Relaxed crystal structures

Hf3S4 (Amm2), relaxed in r2SCAN:
{"group": "Amm2", "cell": {"a": 3.624, "b": 7.234, "c": 10.257}, "sites": [["Hf", "2a", 0, 0, 0.013], ["Hf", "4e", 0.5, 0.2278, 0.2272], ["S", "4e", 0.5, 0.2482, -0.0165], ["S", "2a", 0, 0, 0.2637], ["S", "2a", 0, 0, 0.7475]]}

Hf8S (P-62m), relaxed in r2SCAN:
{"group": "P-62m", "cell": {"a": 8.138, "c": 3.267}, "sites": [["Hf", "3g", 0.2595, 0, 0.5], ["Hf", "3f", 0.6231, 0, 0], ["Hf", "2d", "1/3", "2/3", 0.5], ["S", "1a", 0, 0, 0]]}

Hf8S (P-62m), relaxed in PBEsol:
{"group": "P-62m", "cell": {"a": 8.066, "c": 3.241}, "sites": [["Hf", "3g", 0.2593, 0, 0.5], ["Hf", "3f", 0.6261, 0, 0], ["Hf", "2d", "1/3", "2/3", 0.5], ["S", "1a", 0, 0, 0]]}

Hf3S4 (R3m), relaxed in r2SCAN:
{"group": "R3m", "cell": {"a": 3.456, "c": 39.794}, "sites": [["Hf", "3a", 0, 0, 0], ["Hf", "3a", 0, 0, 0.0876], ["Hf", "3a", 0, 0, 0.9124], ["S", "3a", 0, 0, 0.3754], ["S", "3a", 0, 0, 0.2912], ["S", "3a", 0, 0, 0.4586], ["S", "3a", 0, 0, 0.2081]]}
